Relaxed surfaces of Ti2Zr3Si3 (P63/mcm)

Miller indices refer to the conventional cell with roughly a = 7.8 Å, c = 5.3 Å. A slab's termination, or an adsorbate's site, needn't be the most stable one. Unless it was free, the lattice is the bulk crystal's, which may come from another functional.

A (10-10) slab (24 Si, 16 Ti and 24 Zr atoms, net moment 2.1 μB), relaxed in r2SCAN with the first 24 atoms held:
64
Lattice="7.7916 0 0 0 10.6641 0 0 0 26.7923" pbc="T T F"
Zr 0.983 1.333 10.841
Zr 6.808 3.999 10.841
Zr 0.983 6.665 10.841
Zr 6.808 9.331 10.841
Si 3.097 1.333 12.545
Zr 5.825 1.333 12.545
Zr 1.967 3.999 12.545
Si 4.694 3.999 12.545
Si 3.097 6.665 12.545
Zr 5.825 6.665 12.545
Zr 1.967 9.331 12.545
Si 4.694 9.331 12.545
Zr 0.983 1.333 14.248
Zr 6.808 3.999 14.248
Zr 0.983 6.665 14.248
Zr 6.808 9.331 14.248
Ti 3.896 0.008 14.794
Ti 3.896 2.658 14.794
Ti 3.896 5.34 14.794
Ti 3.896 7.99 14.794
Si 6.243 1.333 15.226
Si 1.549 3.999 15.227
Si 6.243 6.665 15.226
Si 1.549 9.331 15.227
Zr 2.839 3.988 7.528
Zr 4.903 6.665 7.532
Zr 2.839 9.342 7.528
Zr 4.933 1.333 7.559
Ti 0.015 0.011 8.195
Ti 0.015 2.656 8.195
Ti 0.004 5.364 8.203
Ti 0.004 7.966 8.203
Si 2.368 1.333 8.388
Si 5.424 4.016 8.375
Si 2.353 6.665 8.367
Si 5.424 9.314 8.375
Si 6.225 1.333 9.895
Si 1.569 4.008 9.893
Si 6.219 6.665 9.889
Si 1.569 9.322 9.893
Ti 3.892 5.336 10.249
Ti 3.892 7.994 10.249
Ti 3.898 2.668 10.252
Ti 3.898 10.662 10.252
Si 2.351 1.333 16.63
Si 5.438 3.999 16.626
Si 2.351 6.665 16.629
Si 5.438 9.331 16.626
Ti 7.79 0.002 17.008
Ti 7.79 2.664 17.008
Ti 7.791 5.335 17.009
Ti 7.791 7.995 17.009
Zr 4.879 1.333 17.616
Zr 2.912 3.999 17.618
Zr 4.879 6.665 17.617
Zr 2.912 9.331 17.618
Zr 1.927 1.333 19.247
Si 7.04 1.333 19.188
Si 0.749 3.999 19.187
Zr 5.861 4 19.244
Zr 1.929 6.665 19.246
Si 7.041 6.665 19.189
Si 0.749 9.331 19.187
Zr 5.861 9.33 19.244

A (0001) slab (24 Si, 16 Ti and 24 Zr atoms, net moment 12.3 μB), relaxed in r2SCAN:
64
Lattice="7.7916 0 0 0 13.4954 0 0 0 25.6641" pbc="T T F"
Ti 3.871 2.272 7.652
Ti 7.767 4.476 7.652
Si 3.096 0.033 8.843
Si 6.221 2.677 8.836
Si 2.325 4.071 8.836
Si 6.992 6.715 8.843
Zr 0.976 1.7 8.909
Zr 4.872 5.048 8.909
Zr 1.917 6.752 8.891
Zr 4.895 8.478 8.853
Si 2.366 9.426 8.913
Si 6.262 10.817 8.913
Zr 0.999 11.765 8.853
Zr 5.813 13.491 8.891
Ti 0.012 8.977 10.018
Ti 3.907 11.266 10.018
Ti 3.885 2.263 10.173
Ti 7.781 4.484 10.173
Si 5.46 9.451 11.423
Si 1.564 10.792 11.423
Si 4.694 -0.001 11.481
Zr 6.797 1.707 11.527
Si 1.538 2.672 11.514
Si 5.434 4.076 11.514
Zr 2.901 5.041 11.527
Si 0.798 6.749 11.481
Zr 5.858 6.763 11.495
Zr 2.938 8.425 11.501
Zr 6.834 11.818 11.501
Zr 1.962 13.48 11.495
Ti 3.894 2.25 12.85
Ti 7.789 4.498 12.85
Ti 0.003 8.997 12.793
Ti 3.899 11.246 12.793
Zr 5.83 0.015 14.147
Zr 0.959 1.678 14.141
Zr 4.854 5.07 14.141
Zr 1.934 6.733 14.147
Zr 4.892 8.455 14.116
Si 2.358 9.419 14.129
Si 6.254 10.824 14.129
Zr 0.996 11.788 14.116
Si 3.098 0.001 14.161
Si 6.228 2.703 14.219
Si 2.332 4.045 14.219
Si 6.994 6.747 14.161
Ti 0.011 9.011 15.469
Ti 3.907 11.232 15.469
Ti 3.885 2.23 15.624
Ti 7.781 4.518 15.624
Si 1.53 2.679 16.73
Si 5.426 4.069 16.73
Zr 2.921 8.447 16.733
Zr 6.817 11.796 16.733
Zr 1.979 0.004 16.752
Zr 6.794 1.73 16.79
Zr 2.898 5.018 16.79
Zr 5.874 6.743 16.752
Si 0.801 6.78 16.8
Si 5.467 9.425 16.808
Si 1.572 10.818 16.808
Si 4.696 13.463 16.8
Ti 0.026 9.019 17.991
Ti 3.922 11.224 17.991

A (10-11) slab (36 Si, 24 Ti and 36 Zr atoms), relaxed in r2SCAN:
96
Lattice="7.7916 0 0 0 17.2003 0 0 0 27.5301" pbc="T T F"
Zr 4.834 4.812 7.658
Zr 0.939 13.412 7.658
Si 2.344 4.046 8.226
Si 6.239 12.646 8.226
Ti 3.892 1.81 8.265
Ti 7.788 10.411 8.265
Si 0.662 7.821 8.622
Zr 5.793 7.752 8.592
Zr 1.897 16.352 8.592
Si 4.558 16.422 8.622
Ti 7.777 5.206 8.838
Ti 3.881 13.806 8.838
Si 6.216 3.017 8.995
Si 2.32 11.618 8.995
Zr 0.995 2.146 9.594
Zr 2.898 6.481 9.55
Zr 4.891 10.746 9.594
Zr 6.794 15.081 9.55
Si 5.426 5.655 10.203
Si 1.531 14.256 10.203
Ti 3.9 3.379 10.308
Ti 0.004 11.98 10.308
Si 3.111 0.774 10.593
Zr 5.858 0.831 10.577
Zr 1.962 9.431 10.577
Si 7.007 9.374 10.593
Si 1.571 4.579 11.014
Ti 7.765 6.787 10.99
Si 5.467 13.179 11.014
Ti 3.869 15.387 10.99
Zr 6.825 3.818 11.673
Zr 4.881 8.094 11.676
Zr 2.929 12.419 11.673
Zr 0.985 16.694 11.676
Si 2.346 7.325 12.267
Si 6.242 15.925 12.267
Ti 3.89 5.076 12.386
Ti 7.786 13.676 12.386
Zr 1.965 2.488 12.71
Si 4.705 2.471 12.724
Si 0.809 11.071 12.724
Zr 5.861 11.089 12.71
Ti 0.009 8.49 13.066
Ti 3.905 17.09 13.066
Si 6.236 6.238 13.164
Si 2.34 14.838 13.164
Zr 0.979 5.475 13.747
Zr 4.875 14.075 13.747
Zr 6.812 1.136 13.783
Zr 2.917 9.736 13.783
Si 1.556 0.373 14.365
Si 5.452 8.973 14.365
Ti 3.887 6.721 14.464
Ti 7.783 15.321 14.464
Si 3.086 4.14 14.806
Zr 5.827 4.122 14.819
Zr 1.931 12.722 14.819
Si 6.982 12.74 14.806
Ti 3.902 1.535 15.143
Ti 0.006 10.135 15.143
Si 1.55 7.886 15.262
Si 5.446 16.486 15.262
Zr 0.967 2.792 15.856
Zr 6.807 7.117 15.854
Zr 4.863 11.392 15.856
Zr 2.911 15.717 15.854
Si 6.22 2.032 16.516
Ti 3.923 8.424 16.54
Si 2.325 10.632 16.516
Ti 0.027 17.024 16.54
Si 4.681 5.836 16.937
Si 0.785 14.437 16.937
Zr 1.934 5.78 16.953
Zr 5.83 14.38 16.953
Ti 3.892 3.232 17.221
Ti 7.787 11.832 17.221
Si 2.366 0.956 17.327
Si 6.262 9.556 17.327
Zr 6.797 4.466 17.935
Zr 2.901 13.066 17.935
Zr 4.894 0.13 17.979
Zr 0.998 8.73 17.979
Si 1.576 3.594 18.535
Si 5.472 12.194 18.535
Ti 0.015 1.405 18.691
Ti 3.911 10.005 18.691
Si 3.234 7.389 18.908
Zr 5.895 7.459 18.938
Si 7.13 15.989 18.908
Zr 1.999 16.059 18.938
Si 5.448 2.566 19.303
Ti 3.9 4.8 19.265
Si 1.553 11.166 19.303
Ti 0.004 13.4 19.265
Zr 2.958 1.799 19.872
Zr 6.854 10.399 19.872

A (11-20) slab (36 Si, 24 Ti and 36 Zr atoms, net moment 6.3 μB), relaxed in r2SCAN with the first 38 atoms held:
96
Lattice="10.6641 0 0 0 13.4954 0 0 0 26.5021" pbc="T T F"
Si 3.999 0 11.211
Si 9.331 0 11.211
Zr 1.333 5.045 11.396
Zr 6.665 5.045 11.396
Zr 1.333 8.451 11.396
Zr 6.665 8.451 11.396
Si 3.999 4.065 11.961
Si 9.331 4.065 11.961
Si 3.999 9.43 11.961
Si 9.331 9.43 11.961
Zr 1.333 0 12.342
Zr 6.665 0 12.342
Zr 3.999 6.748 12.38
Zr 9.331 6.748 12.38
Si 1.333 2.682 12.76
Si 6.665 2.682 12.76
Si 1.333 10.814 12.76
Si 6.665 10.814 12.76
Zr 3.999 1.704 13.325
Zr 9.331 1.704 13.325
Zr 3.999 11.792 13.325
Zr 9.331 11.792 13.325
Si 1.333 6.748 13.509
Si 6.665 6.748 13.509
Ti 0.008 4.498 14.308
Ti 2.658 4.498 14.308
Ti 5.34 4.498 14.308
Ti 7.99 4.498 14.308
Ti 0.008 8.997 14.308
Ti 2.658 8.997 14.308
Ti 5.34 8.997 14.308
Ti 7.99 8.997 14.308
Si 3.999 6.748 15.106
Si 9.331 6.748 15.106
Zr 1.333 1.703 15.292
Zr 6.665 1.703 15.292
Zr 1.333 11.792 15.292
Zr 6.665 11.792 15.292
Zr 1.333 1.745 7.595
Zr 6.665 1.749 7.596
Zr 6.665 11.747 7.596
Zr 1.333 11.75 7.595
Si 3.998 2.609 8.131
Si 9.332 2.609 8.131
Si 3.998 10.886 8.131
Si 9.332 10.886 8.131
Zr 3.999 0 8.502
Zr 9.331 0 8.502
Zr 1.333 6.748 8.647
Zr 6.665 6.748 8.646
Si 1.333 4.046 8.943
Si 6.665 4.048 8.944
Si 1.333 9.449 8.943
Si 6.665 9.447 8.944
Zr 3.999 5.001 9.364
Zr 9.331 5.001 9.364
Zr 3.999 8.494 9.364
Zr 9.331 8.494 9.364
Si 1.333 0 9.594
Si 6.665 0 9.595
Ti 0.011 2.231 10.425
Ti 2.655 2.231 10.425
Ti 5.343 2.232 10.422
Ti 7.987 2.232 10.422
Ti 0.011 11.264 10.425
Ti 2.655 11.264 10.425
Ti 5.343 11.263 10.422
Ti 7.987 11.263 10.422
Si 4.018 2.694 15.806
Si 9.312 2.694 15.806
Si 4.018 10.802 15.806
Si 9.312 10.802 15.806
Zr 4.014 0 16.149
Zr 9.316 0 16.149
Zr 1.333 6.748 16.204
Zr 6.665 6.748 16.225
Si 1.333 4.115 16.704
Si 1.333 9.381 16.704
Si 6.665 4.056 16.769
Si 6.665 9.439 16.769
Zr 4.006 5.005 17.204
Zr 9.324 5.005 17.204
Zr 4.006 8.491 17.204
Zr 9.324 8.491 17.204
Si 6.665 0 17.381
Si 1.333 0 17.545
Ti 2.729 2.265 18.025
Ti 10.602 2.265 18.025
Ti 2.729 11.23 18.025
Ti 10.602 11.23 18.025
Ti 5.276 2.069 18.084
Ti 8.054 2.069 18.084
Ti 5.276 11.427 18.084
Ti 8.054 11.427 18.084
Si 3.702 0 18.868
Si 9.628 0 18.868
